Relaxed point defects in YRh3B (Pm-3m)

Each is one defect in a periodic cell, named by the atoms that it adds and removes. Nearby atoms may have rearranged, and its site needn't be the most stable one. Unless it was free, the lattice is the bulk crystal's, which may come from another functional.

One Y vacancy (B10Rh30Y9), relaxed in r2SCAN:
49
Lattice="8.3505 0 -4.1753 4.1753 0 8.3505 0 -8.3505 4.1753" pbc="T T T"
Rh 8.374 -2.076 -2.078
Y 8.471 -4.269 -0.029
Rh 6.281 -2.089 -0.018
Rh 2.01 -1.874 -0.025
Y 8.364 -0.012 0.044
Rh 4.143 -6.25 1.989
Rh 2.124 -4.242 1.991
Rh 6.281 -8.341 2.1
B 6.249 -6.279 2.056
Rh 6.298 -4.199 2.064
B 10.465 -2.162 2.083
B 2.09 -2.132 2.055
Rh 4.175 -2.086 2.052
B 6.282 -2.089 2.066
Rh 8.38 -2.144 2.064
Rh 2.054 -0.004 2.148
Rh 10.51 -0.037 2.095
Rh 8.358 -6.298 2.164
Rh 10.446 -4.264 2.152
B 2.131 -6.247 2.735
Y 4.114 -8.228 4.149
Rh 1.05 -7.3 4.147
Rh 10.447 -6.271 4.098
Rh 6.262 -2.126 4.146
Y 4.181 -0.024 4.137
Rh 6.261 -6.241 4.194
Y 4.126 -4.244 4.167
Y 8.385 -4.156 4.199
Rh 2.109 -2.128 4.162
Rh 10.489 -2.022 4.17
B 2.085 -6.272 5.591
B 10.475 -6.303 6.147
Rh 6.239 -8.342 6.236
Rh 4.19 -2.079 6.238
B 10.462 -2.091 6.235
B 6.274 -2.043 6.249
Rh 4.102 -6.259 6.323
Rh 8.371 -6.254 6.272
B 6.228 -6.247 6.336
Rh 6.257 -4.151 6.251
Rh 10.514 -4.189 6.257
Rh 8.365 -2.022 6.256
Y 8.399 -8.344 8.301
Rh 10.633 -6.355 8.292
Y 8.387 -4.16 8.307
Y 4.204 -4.128 8.33
Rh 6.299 -6.254 8.381
Rh 6.259 -8.308 10.309
Rh 4.229 -6.291 10.307
